Relaxed structures from a DFT study of a single Mo adatom on bare TaC(100)

They can include metastable forms and reference structures, such as a clean host or a free molecule. Learned potentials proposed many of the starting structures, and made any amorphous part.

A clean slab (36 C and 36 Ta atoms), relaxed in r2SCAN+rVV10 with the first 36 atoms held:
72
Lattice="9.4475 0 0 0 9.4475 0 0 0 22.2" pbc="T T F"
C 0 0 2
C 3.149 0 2
C 6.298 0 2
Ta 1.575 1.575 2
Ta 4.724 1.575 2
Ta 7.873 1.575 2
C 0 3.149 2
C 3.149 3.149 2
C 6.298 3.149 2
Ta 1.575 4.724 2
Ta 4.724 4.724 2
Ta 7.873 4.724 2
C 0 6.298 2
C 3.149 6.298 2
C 6.298 6.298 2
Ta 1.575 7.873 2
Ta 4.724 7.873 2
Ta 7.873 7.873 2
Ta 0 0 4.227
Ta 3.149 0 4.227
Ta 6.298 0 4.227
C 1.575 1.575 4.227
C 4.724 1.575 4.227
C 7.873 1.575 4.227
Ta 0 3.149 4.227
Ta 3.149 3.149 4.227
Ta 6.298 3.149 4.227
C 1.575 4.724 4.227
C 4.724 4.724 4.227
C 7.873 4.724 4.227
Ta 0 6.298 4.227
Ta 3.149 6.298 4.227
Ta 6.298 6.298 4.227
C 1.575 7.873 4.227
C 4.724 7.873 4.227
C 7.873 7.873 4.227
Ta 1.575 1.575 6.395
Ta 4.724 1.575 6.395
Ta 7.873 1.575 6.395
Ta 1.575 4.724 6.395
Ta 4.724 4.724 6.395
Ta 7.873 4.724 6.395
Ta 1.575 7.873 6.395
Ta 4.724 7.873 6.395
Ta 7.873 7.873 6.395
C 0 0 6.474
C 3.149 0 6.474
C 6.298 0 6.474
C 0 3.149 6.474
C 3.149 3.149 6.474
C 6.298 3.149 6.474
C 0 6.298 6.474
C 3.149 6.298 6.474
C 6.298 6.298 6.474
Ta 0 0 8.54
Ta 3.149 0 8.54
Ta 6.298 0 8.54
Ta 0 3.149 8.54
Ta 3.149 3.149 8.54
Ta 6.298 3.149 8.54
Ta 0 6.298 8.54
Ta 3.149 6.298 8.54
Ta 6.298 6.298 8.54
C 1.575 1.575 8.716
C 4.724 1.575 8.716
C 7.873 1.575 8.716
C 1.575 4.724 8.716
C 4.724 4.724 8.716
C 7.873 4.724 8.716
C 1.575 7.873 8.716
C 4.724 7.873 8.716
C 7.873 7.873 8.716

A clean slab (36 C and 36 Ta atoms), relaxed in rev-vdW-DF2 with the first 36 atoms held:
72
Lattice="9.4475 0 0 0 9.4475 0 0 0 22.2" pbc="T T F"
C 0 0 2
C 3.149 0 2
C 6.298 0 2
Ta 1.575 1.575 2
Ta 4.724 1.575 2
Ta 7.873 1.575 2
C 0 3.149 2
C 3.149 3.149 2
C 6.298 3.149 2
Ta 1.575 4.724 2
Ta 4.724 4.724 2
Ta 7.873 4.724 2
C 0 6.298 2
C 3.149 6.298 2
C 6.298 6.298 2
Ta 1.575 7.873 2
Ta 4.724 7.873 2
Ta 7.873 7.873 2
Ta 0 0 4.227
Ta 3.149 0 4.227
Ta 6.298 0 4.227
C 1.575 1.575 4.227
C 4.724 1.575 4.227
C 7.873 1.575 4.227
Ta 0 3.149 4.227
Ta 3.149 3.149 4.227
Ta 6.298 3.149 4.227
C 1.575 4.724 4.227
C 4.724 4.724 4.227
C 7.873 4.724 4.227
Ta 0 6.298 4.227
Ta 3.149 6.298 4.227
Ta 6.298 6.298 4.227
C 1.575 7.873 4.227
C 4.724 7.873 4.227
C 7.873 7.873 4.227
Ta 1.575 1.575 6.403
Ta 4.724 1.575 6.403
Ta 7.873 1.575 6.403
Ta 1.575 4.724 6.403
Ta 4.724 4.724 6.403
Ta 7.873 4.724 6.403
Ta 1.575 7.873 6.403
Ta 4.724 7.873 6.403
Ta 7.873 7.873 6.403
C 0 0 6.482
C 3.149 0 6.482
C 6.298 0 6.482
C 0 3.149 6.482
C 3.149 3.149 6.482
C 6.298 3.149 6.482
C 0 6.298 6.482
C 3.149 6.298 6.482
C 6.298 6.298 6.482
Ta 0 0 8.558
Ta 3.149 0 8.558
Ta 6.298 0 8.558
Ta 0 3.149 8.558
Ta 3.149 3.149 8.558
Ta 6.298 3.149 8.558
Ta 0 6.298 8.558
Ta 3.149 6.298 8.558
Ta 6.298 6.298 8.558
C 1.575 1.575 8.729
C 4.724 1.575 8.729
C 7.873 1.575 8.729
C 1.575 4.724 8.729
C 4.724 4.724 8.729
C 7.873 4.724 8.729
C 1.575 7.873 8.729
C 4.724 7.873 8.729
C 7.873 7.873 8.729

A clean slab (36 C and 36 Ta atoms), relaxed in RPBE with the first 36 atoms held:
72
Lattice="9.4475 0 0 0 9.4475 0 0 0 22.2" pbc="T T F"
C 0 0 2
C 3.149 0 2
C 6.298 0 2
Ta 1.575 1.575 2
Ta 4.724 1.575 2
Ta 7.873 1.575 2
C 0 3.149 2
C 3.149 3.149 2
C 6.298 3.149 2
Ta 1.575 4.724 2
Ta 4.724 4.724 2
Ta 7.873 4.724 2
C 0 6.298 2
C 3.149 6.298 2
C 6.298 6.298 2
Ta 1.575 7.873 2
Ta 4.724 7.873 2
Ta 7.873 7.873 2
Ta 0 0 4.227
Ta 3.149 0 4.227
Ta 6.298 0 4.227
C 1.575 1.575 4.227
C 4.724 1.575 4.227
C 7.873 1.575 4.227
Ta 0 3.149 4.227
Ta 3.149 3.149 4.227
Ta 6.298 3.149 4.227
C 1.575 4.724 4.227
C 4.724 4.724 4.227
C 7.873 4.724 4.227
Ta 0 6.298 4.227
Ta 3.149 6.298 4.227
Ta 6.298 6.298 4.227
C 1.575 7.873 4.227
C 4.724 7.873 4.227
C 7.873 7.873 4.227
Ta 1.575 1.575 6.434
Ta 4.724 1.575 6.434
Ta 7.873 1.575 6.434
Ta 1.575 4.724 6.434
Ta 4.724 4.724 6.434
Ta 7.873 4.724 6.434
Ta 1.575 7.873 6.434
Ta 4.724 7.873 6.434
Ta 7.873 7.873 6.434
C 0 0 6.502
C 3.149 0 6.502
C 6.298 0 6.502
C 0 3.149 6.502
C 3.149 3.149 6.502
C 6.298 3.149 6.502
C 0 6.298 6.502
C 3.149 6.298 6.502
C 6.298 6.298 6.502
Ta 0 0 8.601
Ta 3.149 0 8.601
Ta 6.298 0 8.601
Ta 0 3.149 8.601
Ta 3.149 3.149 8.601
Ta 6.298 3.149 8.601
Ta 0 6.298 8.601
Ta 3.149 6.298 8.601
Ta 6.298 6.298 8.601
C 1.575 1.575 8.791
C 4.724 1.575 8.791
C 7.873 1.575 8.791
C 1.575 4.724 8.791
C 4.724 4.724 8.791
C 7.873 4.724 8.791
C 1.575 7.873 8.791
C 4.724 7.873 8.791
C 7.873 7.873 8.791
